Relaxed structures: Fm-3m ZrN(100) on Fm-3m Rb2SnCl6(100)

5 cells of ZrN(100) on 1 of Rb2SnCl6(100), with [031] along [011]; the film is strained by −2.1% and −2.1% in the plane and +0.9% along its normal. The learned potential PET-MAD placed the film on the substrate, for up to three pairs of terminations. DFT then relaxed up to 6 Å on each side of the interface, with the rest of the substrate held and the rest of the film rigid, and the same atoms of each slab alone.

The slab of Fm-3m Rb2SnCl6(100) alone (24 Cl, 8 Rb and 4 Sn atoms), relaxed in r2SCAN+rVV10:
36
Lattice="7.087 0 0 0 7.087 0 0 0 33.6" pbc="T T F"
Cl 3.537 3.537 6.764
Rb 3.535 0.002 7.18
Sn 3.545 3.539 9.229
Cl 1.82 1.81 9.266
Cl 5.266 1.808 9.259
Cl 1.823 5.269 9.263
Cl 5.266 5.269 9.254
Cl 3.549 3.543 11.68
Rb 0.003 3.543 11.751
Rb 3.546 7.085 11.823
Cl 7.085 7.086 11.847
Sn 0 0 14.294
Cl 1.728 1.728 14.294
Cl 5.359 1.728 14.294
Cl 1.728 5.359 14.294
Cl 5.359 5.359 14.294
Cl 0 0 16.737
Rb 3.543 0 16.799
Rb 0 3.543 16.799
Cl 3.543 3.543 16.862
Cl 1.816 1.816 19.305
Cl 5.271 1.816 19.305
Sn 3.543 3.543 19.305
Cl 1.816 5.271 19.305
Cl 5.271 5.271 19.305
Cl 3.544 3.545 21.752
Rb 7.086 3.547 21.782
Rb 3.541 0.003 21.86
Cl 7.079 0.008 21.919
Cl 1.72 1.735 24.337
Cl 5.363 1.737 24.348
Cl 1.716 5.357 24.33
Cl 5.359 5.363 24.34
Sn 7.084 0.004 24.37
Rb 0.002 3.556 26.421
Cl 0.006 7.084 26.836

The strained slab of Fm-3m ZrN(100) alone (30 N and 30 Zr atoms), relaxed in r2SCAN+rVV10:
60
Lattice="7.087 0 0 0 7.087 0 0 0 25.6" pbc="T T F"
N 4.961 0.796 6.975
N 0.709 2.214 6.975
N 3.543 3.631 6.975
N 6.378 5.049 6.975
N 2.126 6.466 6.975
Zr 0 0.088 7.13
Zr 2.835 1.505 7.13
Zr 5.67 2.922 7.13
Zr 1.417 4.34 7.13
Zr 4.252 5.757 7.13
N 0 0.088 9.315
N 2.835 1.505 9.315
N 5.67 2.922 9.315
N 1.417 4.34 9.315
N 4.252 5.757 9.315
Zr 4.961 0.796 9.356
Zr 0.709 2.214 9.356
Zr 3.543 3.631 9.356
Zr 6.378 5.049 9.356
Zr 2.126 6.466 9.356
Zr 0 0.088 11.645
N 4.961 0.796 11.645
Zr 2.835 1.505 11.645
N 0.709 2.214 11.645
Zr 5.669 2.922 11.645
N 3.543 3.631 11.645
Zr 1.417 4.34 11.645
N 6.378 5.048 11.645
Zr 4.252 5.757 11.645
N 2.126 6.466 11.645
N 0 0.088 13.955
Zr 4.961 0.796 13.955
N 2.835 1.505 13.955
Zr 0.709 2.214 13.955
N 5.669 2.922 13.955
Zr 3.543 3.631 13.955
N 1.417 4.34 13.955
Zr 6.378 5.048 13.955
N 4.252 5.757 13.955
Zr 2.126 6.466 13.955
Zr 7.085 0.086 16.246
Zr 2.833 1.504 16.246
Zr 5.668 2.921 16.246
Zr 1.415 4.338 16.246
Zr 4.25 5.756 16.246
N 4.96 0.795 16.279
N 0.708 2.213 16.279
N 3.543 3.63 16.279
N 6.378 5.048 16.279
N 2.126 6.465 16.279
Zr 4.96 0.797 18.449
Zr 0.708 2.214 18.449
Zr 3.543 3.632 18.449
Zr 6.378 5.049 18.449
Zr 2.126 6.467 18.449
N 0.001 0.089 18.672
N 2.835 1.506 18.672
N 5.67 2.924 18.672
N 1.418 4.341 18.672
N 4.253 5.758 18.672
